Relaxed crystal structures

LaAs (Fm-3m), relaxed in r2SCAN:
{"group": "Fm-3m", "cell": {"a": 6.201}, "sites": [["La", "4a", 0, 0, 0], ["As", "4b", 0.5, 0.5, 0.5]]}

AcAs (Fm-3m), relaxed in r2SCAN:
{"group": "Fm-3m", "cell": {"a": 6.443}, "sites": [["Ac", "4a", 0, 0, 0], ["As", "4b", 0.5, 0.5, 0.5]]}

AcAs (P63/mmc), relaxed in r2SCAN:
{"group": "P6_3/mmc", "cell": {"a": 4.476, "c": 7.861}, "sites": [["Ac", "2a", 0, 0, 0], ["As", "2c", "1/3", "2/3", 0.25]]}

BaHfAs2 (R-3m), relaxed in r2SCAN:
{"group": "R-3m", "cell": {"a": 4.082, "c": 22.132}, "sites": [["Ba", "3a", 0, 0, 0], ["Hf", "3b", 0, 0, 0.5], ["As", "6c", 0, 0, 0.2324]]}

RbHfAsS (R3m), relaxed in r2SCAN:
{"group": "R3m", "cell": {"a": 3.88, "c": 23.626}, "sites": [["Rb", "3a", 0, 0, 0], ["Hf", "3a", 0, 0, 0.4988], ["As", "3a", 0, 0, 0.2262], ["S", "3a", 0, 0, 0.7693]]}

RbHfAsSe (R3m), relaxed in r2SCAN:
{"group": "R3m", "cell": {"a": 3.957, "c": 24.11}, "sites": [["Rb", "3a", 0, 0, 0], ["Hf", "3a", 0, 0, 0.5048], ["As", "3a", 0, 0, 0.2286], ["Se", "3a", 0, 0, 0.771]]}

RbHfAsS (R3m), relaxed in r2SCANh:
{"group": "R3m", "cell": {"a": 3.877, "c": 23.614}, "sites": [["Rb", "3a", 0, 0, 0], ["Hf", "3a", 0, 0, 0.499], ["As", "3a", 0, 0, 0.2263], ["S", "3a", 0, 0, 0.7694]]}

KHfAsSe (R3m), relaxed in r2SCAN:
{"group": "R3m", "cell": {"a": 3.937, "c": 23.122}, "sites": [["K", "3a", 0, 0, 0], ["Hf", "3a", 0, 0, 0.505], ["As", "3a", 0, 0, 0.2316], ["Se", "3a", 0, 0, 0.768]]}

RbHfAsS (P21/m), relaxed in r2SCAN:
{"group": "P2_1/m", "cell": {"a": 6.71, "b": 3.887, "c": 8.201, "beta": 106.22}, "sites": [["Rb", "2e", 0.7292, 0.25, 0.49], ["Hf", "2e", 0.2394, 0.25, -0.0051], ["As", "2e", 0.9863, 0.25, 0.1957], ["S", "2e", 0.5254, 0.25, 0.8278]]}

RbPaAs2 (R-3m), relaxed in r2SCAN:
{"group": "R-3m", "cell": {"a": 4.29, "c": 23.801}, "sites": [["Rb", "3a", 0, 0, 0], ["Pa", "3b", 0, 0, 0.5], ["As", "6c", 0, 0, 0.2265]]}

CsHfAsS (P21/m), relaxed in r2SCAN:
{"group": "P2_1/m", "cell": {"a": 6.755, "b": 3.908, "c": 8.577, "beta": 105.75}, "sites": [["Cs", "2e", 0.7334, 0.25, 0.4891], ["Hf", "2e", 0.2403, 0.25, -0.0047], ["As", "2e", 0.9833, 0.25, 0.1853], ["S", "2e", 0.5278, 0.25, 0.8369]]}

KTaAs2 (R-3m), relaxed in r2SCAN:
{"group": "R-3m", "cell": {"a": 3.695, "c": 23.965}, "sites": [["K", "3a", 0, 0, 0], ["Ta", "3b", 0, 0, 0.5], ["As", "6c", 0, 0, 0.2311]]}

RbHfAsS (P4/nmm), relaxed in r2SCAN:
{"group": "P4/nmm", "origin": 2, "cell": {"a": 5.05, "c": 9.776}, "sites": [["Rb", "2c", 0.25, 0.25, 0.8317], ["Hf", "2c", 0.25, 0.25, 0.4114], ["S", "2c", 0.25, 0.25, 0.1751], ["As", "2b", 0.75, 0.25, 0.5]]}

RbHfAsS (Pmmn), relaxed in r2SCAN:
{"group": "Pmmn", "origin": 2, "cell": {"a": 4.699, "b": 5.272, "c": 9.894}, "sites": [["Rb", "2a", 0.25, 0.25, 0.8391], ["Hf", "2a", 0.25, 0.25, 0.4137], ["S", "2a", 0.25, 0.25, 0.1788], ["As", "2b", 0.25, 0.75, 0.461]]}

RbHfAsS (P21/c), relaxed in r2SCAN:
{"group": "P2_1/a", "cell": {"a": 6.73, "b": 7.725, "c": 8.203, "beta": 105.47}, "sites": [["Rb", "4e", 0.2344, 0.6272, 0.5073], ["Hf", "4e", 0.7397, 0.6292, 0.0055], ["As", "4e", 0.4751, 0.6217, 0.1942], ["S", "4e", 0.4759, 0.1259, 0.1734]]}
